Relaxed structures: amorphous Ta50Ga34Nb16 oxide

A learned potential made each cell by melting and quenching, and DFT then relaxed it at 0 K.

A cell of the glass, with its volume free (Ga11Nb5O69Ta16), relaxed in r2SCAN+rVV10:
101
Lattice="11.0428 0 0 0 11.0428 0 0 0 11.0428" pbc="T T T"
O 0.545 2.722 0
Ta 5.286 9.66 0.071
Ga 2.472 2.552 0.322
Ga 9.379 7.049 0.434
O 5.902 0.289 0.52
O 5.37 5.119 0.481
Ta 7.517 1.4 0.597
O 11.006 6.27 0.843
O 9.221 2.286 0.909
Nb 1.808 6.229 0.869
O 4.179 2.282 0.976
O 3.62 9.842 1.202
O 1.779 1.06 1.274
O 2.425 4.245 1.308
Ta 5.465 3.464 1.395
O 7.967 6.288 1.438
Ta 10.894 1.756 1.543
Ta 5.496 6.774 1.458
O 9.267 8.592 1.468
O 6.041 8.623 1.556
Ta 1.85 10.075 1.552
O 10.731 10.885 1.628
O 3.741 6.816 1.81
O 1.357 8.223 1.936
O 7.888 0.143 2.192
O 6.817 2.535 2.415
Ta 9.342 9.892 2.719
O 0.627 3.032 2.777
O 4.37 4.082 3.045
O 1.66 5.819 3.018
O 6.148 5.854 3.134
O 4.952 0.219 3.314
Ta 2.379 4.072 3.317
Nb 8.399 6.013 3.323
O 9.8 1.539 3.385
O 10.103 6.631 3.45
Ga 0.714 7.389 3.483
O 2.07 10.543 3.473
O 8.535 4.227 3.701
Ga 8.1 2.441 3.808
Ga 6.662 10.738 3.813
O 10.796 9.433 3.864
O 2.662 2.181 3.962
O 8.086 9.554 4.12
Ta 3.54 0.56 4.44
Nb 0.103 2.277 4.67
Ta 5.226 5.023 4.722
O 7.801 7.028 4.789
O 7.215 1.22 4.876
O 1.005 3.991 4.934
O 1.683 7.969 4.926
O 5.761 9.411 5.038
O 3.32 4.873 5.082
Nb 1.18 9.704 5.277
O 6.179 3.648 5.448
O 0.701 0.81 5.549
O 9.691 2.733 5.664
O 5.55 6.52 5.743
O 4.599 1.382 5.787
O 2.898 10.331 5.786
Nb 6.787 8.23 5.897
Ga 1.982 4.58 6.399
Ta 6.238 1.745 6.644
O 10.936 9.259 6.596
O 2.625 2.992 7.139
O 8.09 9.191 7.078
O 9.115 6.809 7.275
O 1.04 5.686 7.387
O 6.084 0.056 7.504
O 8.144 1.319 7.487
Ga 9.415 2.617 7.486
O 8.439 4.128 7.612
O 5.821 8.105 7.609
O 5.571 2.828 8.009
Ta 9.958 8.426 8.017
Ga 1.664 1.773 8.22
O 1.737 10.993 8.222
O 3.187 7.805 8.265
O 0.005 2.7 8.381
Ga 3.95 3.466 8.453
O 3.892 5.312 8.479
Ta 7.689 10.613 8.512
Ta 8.43 5.663 8.636
Ta 4.965 6.933 8.746
Ga 1.873 6.478 8.797
O 0.663 8.085 8.786
O 6.585 5.856 8.905
O 9.54 10.015 8.89
Ta 2.214 9.437 9.157
O 2.869 2.402 9.565
O 9.106 7.374 9.688
O 3.942 9.904 9.713
Ga 0.054 4.013 9.827
O 6.708 9.604 9.76
O 8.105 0.732 10.029
O 9.482 4.805 9.984
O 1.5 5.124 10.073
O 5.16 7.546 10.533
O 2.389 7.38 10.604
O 1.36 9.917 10.728
O 6.592 2.887 10.963

A cell of the glass, with its volume free (Ga11Nb5O69Ta16), relaxed in r2SCAN+rVV10:
101
Lattice="11.1898 0 0 0 11.1898 0 0 0 11.1898" pbc="T T T"
O 2.436 8.606 0.315
O 9.38 0.163 0.372
O 3.386 3.63 0.419
Ta 5.319 3.379 0.605
O 1.202 4.987 0.567
O 9.817 7.105 0.69
O 9.923 2.657 0.837
Nb 6.36 9.118 0.927
O 5.838 11.129 0.912
O 4.947 7.621 0.959
O 3.123 0.074 1.062
Ga 8.179 6.312 1.117
Ta 11.023 1.012 1.169
O 6.982 2.332 1.167
Ga 0.093 6.226 1.327
O 1.224 2.095 1.674
Ga 1.99 3.728 1.68
Ga 2.207 9.782 1.671
O 8.17 4.621 1.793
O 0.456 10.426 1.993
Ta 8.575 2.868 2.108
O 5.191 4.779 2.077
O 7.071 7.402 2.175
O 4.746 2.255 2.342
O 0.782 7.67 2.414
Ta 5.928 0.807 2.611
O 7 10.024 2.579
Ga 5.253 6.684 2.73
O 10.754 5.179 2.796
O 10.03 1.308 2.943
Ga 10.883 9.122 3.072
O 2.704 3.8 3.334
O 3.363 6.426 3.278
O 2.886 9.186 3.306
O 7.456 1.557 3.479
O 9.214 8.708 3.479
Nb 4.444 4.106 3.89
O 5.465 8.331 3.856
O 4.894 11.085 3.889
Ta 1.895 7.325 4.041
O 8.98 3.353 4.068
Ta 7.47 8.78 4.099
O 8.539 5.943 4.341
O 5.687 5.606 4.361
Nb 10.158 5.088 4.548
O 5.537 2.807 4.705
O 0.537 8.966 4.697
Ta 10.471 1.821 4.751
Ta 4.181 9.521 4.754
O 0.774 6.135 4.918
O 0.36 0.447 5.221
O 7.396 10.249 5.171
O 0.031 3.463 5.254
Ta 7.317 2.47 5.363
O 2.848 8.02 5.543
Ga 7.093 5.768 5.642
O 3.645 4.4 5.697
O 7.195 7.695 5.774
O 9.011 1.401 5.859
O 3.217 10.586 6.001
O 7.58 4.051 6.197
Ga 0.065 10.047 6.181
O 9.921 5.815 6.453
O 4.776 8.754 6.575
O 6.7 1.332 6.7
O 9.549 10.08 6.825
O 2.128 2.037 7.082
Nb 7.937 11.037 7.092
Ta 2.699 3.838 7.174
O 0.883 8.143 7.171
Nb 2.634 9.169 7.203
O 6.384 5.968 7.462
Ta 0.079 6.465 7.517
O 1.4 5.141 7.642
Ta 6.403 8.033 7.62
O 1.295 10.526 7.608
O 6.617 9.955 7.771
O 10.749 1.046 8.39
O 8.051 7.895 8.437
O 3.758 4.058 8.617
Ta 1.394 1.25 8.699
O 8.294 0.379 8.891
O 3.168 8.678 8.867
O 10.548 6.567 9.168
Ga 6.502 5.777 9.331
O 5.447 7.388 9.278
O 2.99 0.317 9.351
O 1.494 2.961 9.493
O 10.132 9.252 9.714
Ta 9.889 11.047 9.78
Ga 9.164 7.63 9.964
Ga 2.496 4.403 10.155
O 3.029 6.159 10.171
O 5.872 4.497 10.464
O 7.899 6.224 10.459
Ta 3.789 7.785 10.492
O 0.52 0.525 10.59
O 4.996 1.85 10.625
O 4.974 9.585 10.582
Ta 4.206 0.166 10.772
O 7.745 8.879 11.092

A cell of the glass, with its volume free (Ga11Nb5O69Ta16), relaxed in r2SCAN+rVV10:
101
Lattice="10.9413 0 0 0 10.9413 0 0 0 10.9413" pbc="T T T"
O 2.741 10.655 0.027
O 9.906 9.84 0.14
Ga 0.869 10.333 0.242
O 7.877 8.576 0.257
Ga 7.539 2.456 0.441
O 1.543 8.48 0.511
Ta 4.474 10.422 0.521
O 6.335 5.242 0.883
O 4.003 3.893 0.989
O 2.792 6.209 1.214
Ta 8.044 10.157 1.326
O 8.499 1.109 1.44
O 8.464 5.962 1.688
O 4.013 1.017 1.786
Ga 5.003 2.572 1.94
O 1.749 2.971 1.989
O 6.239 10.24 1.978
O 1.13 10.622 2.085
O 6.824 2.831 2.228
O 0.67 5.254 2.239
O 3.837 9.423 2.228
Ga 2.189 1.232 2.298
Ta 2.608 4.65 2.32
Ga 2.009 8.942 2.297
Ta 6.61 5.852 2.784
O 6.083 7.606 2.763
O 4.612 5.373 2.975
O 8.671 9.618 2.953
Ta 10.04 5.702 3.07
O 10.184 7.595 3.144
Ta 8.558 2.17 3.258
O 9.146 3.914 3.266
O 3.932 3.015 3.527
Ta 5.337 9.385 3.593
O 10.117 1.232 3.692
O 1.88 7.794 3.653
O 8.124 6.551 4.082
O 2.197 0.909 4.156
O 2.504 5.224 4.248
O 5.14 0.168 4.276
O 6.406 4.716 4.414
Ta 8.866 8.27 4.421
O 7.524 1.746 4.664
Ga 3.88 1.346 4.8
Nb 4.574 4.542 4.816
O 4.204 8.566 4.772
O 6.972 9.168 4.764
Ga 0.521 1.233 4.901
O 10.66 5.498 4.861
Ta 2.811 7.269 5.18
O 10.523 8.934 5.319
O 0.66 2.947 5.464
O 5.024 2.681 5.73
O 4.38 6.189 5.695
Nb 1.035 4.671 5.97
Ga 6.715 1.905 6.313
O 2.238 8.958 6.338
O 3.062 3.915 6.359
O 8.436 8.123 6.366
O 0.246 0.29 6.461
O 1.699 6.531 6.474
O 3.545 0.688 6.652
O 7.344 0.182 6.841
Ta 7.015 9.336 6.776
Ta 0.417 9.315 6.936
O 7.75 3.284 6.977
O 5.204 9.072 7.196
Ta 3.711 2.512 7.49
O 0.284 4.738 7.615
O 5.583 1.908 7.901
Nb 3.496 9.853 7.911
O 1.951 2.085 8.148
O 10.074 2.425 8.244
O 10.628 7.905 8.183
O 1.649 10.323 8.346
O 10.095 10.21 8.426
Nb 0.406 1.092 8.483
Ta 8.456 3.35 8.646
O 7.599 9.028 8.711
Ga 10.747 6.083 8.796
O 9.057 5.178 8.894
O 3.151 8.325 8.902
O 3.955 3.481 9.1
O 4.428 10.858 9.234
Ga 6.083 1.054 9.424
O 6.73 4.252 9.455
O 7.858 1.721 9.576
Ta 9.341 8.789 9.571
O 1.396 6.211 9.717
O 6.85 6.737 9.714
O 4.233 6.013 9.946
Ga 6.316 8.431 10.117
O 0.428 0.957 10.295
Nb 5.026 4.411 10.336
O 9.645 6.998 10.292
Ta 2.732 7.16 10.48
O 6.427 10.56 10.593
Ta 8.056 5.676 10.68
O 5.685 2.249 10.923
O 8.707 3.804 10.921
O 4.666 8.534 10.934

A cell of the glass, with its volume free (Ga11Nb5O69Ta16), relaxed in r2SCAN+rVV10:
101
Lattice="11.3184 0 0 0 11.3184 0 0 0 11.3184" pbc="T T T"
O 3.168 4.208 0.094
Ga 5.018 0.813 0.238
Ta 7.257 9.454 0.188
O 6.48 2.018 0.287
O 5.509 10.325 0.419
Ga 10.445 9.624 0.746
Ta 10.992 5.921 0.894
O 3.376 8.2 0.993
O 8.751 10.254 0.985
O 0.409 4.037 1.179
O 9.26 5.42 1.161
O 6.354 6.154 1.208
O 0.597 10.595 1.172
O 1.823 1.557 1.514
Ga 10.791 2.446 1.495
O 1.624 6.177 1.458
O 10.715 7.954 1.637
Ga 2.24 4.362 1.682
O 4.479 0.909 2.023
O 6.975 8.765 2.238
O 9.253 3.096 2.449
Ta 3.055 7.179 2.471
O 3.7 5.339 2.659
O 10.742 1.322 2.997
Ta 3.03 1.376 2.999
Ga 9.161 4.939 3.02
Ta 6.457 6.855 2.969
Ga 0.455 11.119 2.955
O 10.87 5.881 3.141
O 2.624 3.307 3.196
O 4.637 7.609 3.275
O 8.368 0.099 3.351
O 8.227 6.503 3.444
Ta 11.177 7.735 3.568
O 6.925 2.157 3.689
O 1.704 7.844 3.674
O 2.088 11.288 3.774
Ta 8.856 1.8 3.938
O 10.945 9.712 3.872
Nb 7.297 9.829 3.866
O 5.934 5.293 4.111
Nb 4.214 4.193 4.332
O 5.956 11.031 4.439
O 4.16 2.057 4.565
O 6.472 8.223 4.623
O 8.749 4.047 4.696
O 8.656 9.443 5.037
Ta 5.938 1.483 5.223
O 10.039 0.935 5.434
O 10.7 7.408 5.356
O 3.247 4.961 5.498
Ga 10.169 10.325 5.616
O 7.841 1.833 5.84
O 5.662 3.502 5.801
Ta 7.296 4.561 5.839
O 7.313 6.308 6.356
Ga 6.215 7.773 6.385
O 5.764 0.654 6.94
O 4.569 7.141 6.91
O 0.19 9.717 6.866
Nb 11.299 7.244 7.133
Ta 9.181 1.457 7.297
O 6.604 9.27 7.31
O 9.225 10.773 7.353
O 7.903 4.001 7.509
O 1.785 7.108 7.499
O 10.317 2.879 7.639
O 10.562 5.678 7.622
O 10.085 8.247 8.214
Ta 3.559 6.557 8.339
Nb 6.143 10.722 8.391
Ga 9.267 4.7 8.59
O 2.811 4.808 8.605
Ta 10.778 10.253 8.604
O 7.805 1.631 8.651
O 10.318 0.799 8.88
O 4.602 9.872 9
O 4.915 3.183 9.164
O 8.268 6.232 9.262
O 5.218 6.106 9.374
O 1.035 10.855 9.522
O 1.479 2.341 9.594
Ga 10.907 2.465 9.579
O 5.587 0.802 9.67
O 3.129 7.795 9.692
Ta 6.59 2.56 9.843
Ta 3.139 3.351 9.811
O 7.456 10.175 9.777
Ga 9.502 7.553 9.862
O 9.901 3.874 10.08
O 10.278 9.339 10.266
O 6.971 4.354 10.447
O 10.966 6.606 10.5
Ta 6.72 6.228 10.556
Ta 4.079 9.099 10.732
O 3.412 1.566 10.776
O 5.761 8.081 10.86
Nb 1.657 0.631 11.021
O 8.134 7.734 11.157
O 11.073 1.495 11.267
O 2.933 10.537 11.266

A cell of the glass, with its volume free (Ga11Nb5O69Ta16), relaxed in r2SCAN+rVV10:
101
Lattice="11.3734 0 0 0 11.3734 0 0 0 11.3734" pbc="T T T"
O 6.396 2.431 0.04
Ta 11.073 1.027 0.124
Ga 5.085 3.9 0.181
O 3.579 5.26 0.191
O 8.638 9.767 0.246
Ta 3.627 7.18 0.33
Ga 9.347 8.072 0.448
O 9.015 0.93 0.475
O 1.521 1.167 0.718
O 1.72 7.289 0.971
O 6.198 5.108 1.209
Ga 4.987 1.155 1.256
O 8.039 6.892 1.252
O 6.358 11.357 1.316
O 10.924 4.855 1.576
O 4.712 2.921 1.787
O 8.564 3.222 1.808
Nb 0.271 6.701 1.925
Ta 8.037 10.766 1.879
O 4.306 7.665 1.971
O 11.106 1.878 2.194
O 10.28 7.983 2.26
O 3.568 0.633 2.42
Ta 1.919 1.402 2.602
O 7.564 9.095 2.601
Ta 10.167 3.381 2.772
Ga 5.604 4.181 2.797
O 9.775 10.75 2.773
O 2.17 3.167 2.932
Ta 8.119 7.266 3.2
O 4.139 5.163 3.433
O 1.268 6.22 3.406
O 7.504 0.557 3.5
Ga 4.71 6.908 3.542
O 9.203 5.695 3.556
Ga 2.34 4.736 3.81
O 6.505 6.638 3.817
O 6.416 3.316 4.153
O 11.289 4.114 4.218
Ga 9.978 9.74 4.247
O 1.402 0.595 4.296
O 9.249 2.731 4.408
Ta 7.571 1.963 4.657
O 8.865 8.26 4.672
O 3.823 7.729 4.855
O 0.328 9.383 4.86
Ga 10.069 5.145 5.088
O 2.359 4.783 5.633
Nb 1.407 10.643 5.659
O 9.075 10.626 5.702
O 6.071 9.259 5.784
O 3.125 10.038 6.024
O 10.977 6.279 6.319
O 7.287 1.389 6.405
O 8.752 4.977 6.391
Ta 4.437 8.526 6.398
Nb 7.915 9.419 6.444
Ta 1.46 5.993 6.667
O 2.465 7.56 7.027
O 5.337 6.921 7.089
O 6.332 3.882 7.188
O 0.546 11.076 7.222
O 8.875 7.955 7.26
Ta 9.099 6.164 7.75
Ga 6.805 2.223 7.953
O 7.383 10.051 8.044
Ta 5.672 5.307 8.092
O 3.896 4.854 8.289
O 1.341 5.264 8.286
O 5.09 1.651 8.391
O 4.132 9.045 8.381
O 2.206 2.883 8.725
O 7.485 5.984 8.709
Ga 2.493 8.158 8.817
O 10.248 5.423 9.033
O 2.87 11.252 9.019
O 0.922 8.96 9.071
O 9.647 10.071 9.065
Nb 11.36 10.571 9.152
Ta 3.486 1.653 9.297
O 8.033 2.318 9.309
O 0.044 1.105 9.637
Ta 2.616 4.624 9.763
O 2.805 6.705 9.843
Ga 7.927 9.562 9.816
O 5.894 4.806 10.021
Nb 4.361 10.232 10.021
O 6.131 9.981 10.249
O 8.207 7.695 10.255
O 3.691 3.116 10.582
O 1.003 4.568 10.749
Ta 10.525 4.883 10.85
O 4.24 0.6 10.943
O 5.48 7.22 10.913
O 10.331 2.945 11.047
O 8.487 4.671 10.966
Ta 7.051 6.195 11.001
O 3.362 9.041 10.998
Ta 8.212 2.62 11.187
O 11.23 10.556 11.177
O 10.624 6.771 11.368

A cell of the glass, with its volume free (Ga10Nb6O70Ta16), relaxed in r2SCAN+rVV10:
102
Lattice="11.3792 0 0 0 11.3792 0 0 0 11.3792" pbc="T T T"
Ta 9.578 9.15 0.047
O 4.17 1.098 0.118
Nb 2.736 4.858 0.166
Ta 1.378 7.94 0.188
O 10.365 1.72 0.336
O 10.707 7.522 0.277
Ga 5.628 0.054 0.565
O 7.276 0.826 0.611
Ta 7.948 4.635 0.694
O 8.315 8.565 1.203
Ta 8.846 1.345 1.413
O 2.592 6.631 1.357
O 9.765 10.743 1.448
O 1.113 0.154 1.465
O 3.247 3.94 1.632
O 8.594 3.169 1.735
O 6.293 4.69 1.665
O 1.822 8.882 1.765
O 5.535 10.109 1.812
O 9.098 5.817 1.89
Ga 4.96 3.741 2.419
Ga 8.53 7.438 2.693
O 5.132 1.944 2.805
Ga 1.546 10.412 2.932
O 0.431 6.514 3.044
O 6.737 7.493 3.031
Ga 10.411 5.296 3.081
Ta 2.426 7.328 3.242
O 9.956 8.657 3.243
O 3.096 11.331 3.222
O 8.956 0.978 3.264
Ta 5.805 9.059 3.317
O 4.081 8.228 3.43
Ta 9.68 10.589 3.578
O 7.685 9.888 3.747
O 10.837 3.685 3.753
O 0.056 10.966 3.883
O 4.479 4.553 3.991
Ta 4.377 0.857 4.158
O 1.427 8.725 4.153
O 9.427 6.393 4.323
Ga 11.134 7.743 4.324
O 5.648 10.905 4.428
O 2.505 6.217 4.707
O 6.903 4.865 4.863
O 4.469 2.378 5.431
O 6.093 8.781 5.407
O 1.444 2.358 5.472
Ta 11.177 3.246 5.548
O 9.23 10.541 5.485
Ta 5.271 4.408 5.629
Ga 8.422 5.534 5.608
Nb 7.364 10.538 5.63
O 3.383 0.062 5.798
O 7.244 1.051 5.781
O 11.018 7.577 6.114
O 9.198 3.964 6.15
O 5.152 6.286 6.343
O 10.179 1.793 6.353
O 0.51 4.719 6.439
Ga 2.158 5.602 6.41
Ga 2.939 2.534 6.498
O 3.445 4.315 6.802
O 7.809 6.836 6.794
Ta 8.375 2.224 6.882
O 6.475 3.326 6.938
Nb 6.211 7.682 6.944
O 7.386 9.582 7.352
O 2.016 7.038 7.519
O 1.477 9.765 7.459
Ta 2.988 10.8 7.472
Ta 0.454 8.076 7.66
O 4.358 9.48 7.704
O 8.486 0.539 7.945
O 10.389 9.58 7.875
O 2.786 1.405 7.952
O 8.219 2.914 8.635
Nb 8.923 10.238 8.625
O 6.129 5.35 8.824
O 5.727 7.867 8.881
Ta 6.414 3.506 8.971
O 10.976 7.104 9.003
O 4.884 2.406 9.19
O 3.368 10.941 9.454
Nb 4.472 9.279 9.732
O 8.524 8.774 9.893
Ta 3.246 1.614 9.974
O 1.361 0.999 10.184
O 2.593 8.446 10.255
O 5.74 10.414 10.343
O 9.734 10.917 10.296
O 2.509 3.343 10.417
Ga 10.652 6.018 10.443
Nb 5.795 6.559 10.39
O 6.947 3.59 10.775
O 9.451 4.776 10.794
O 4.321 5.391 10.795
O 1.115 5.896 10.953
O 0.293 9.612 11.104
O 4.937 8.025 11.181
Ta 0.14 0.232 11.33
O 7.35 6.416 11.265
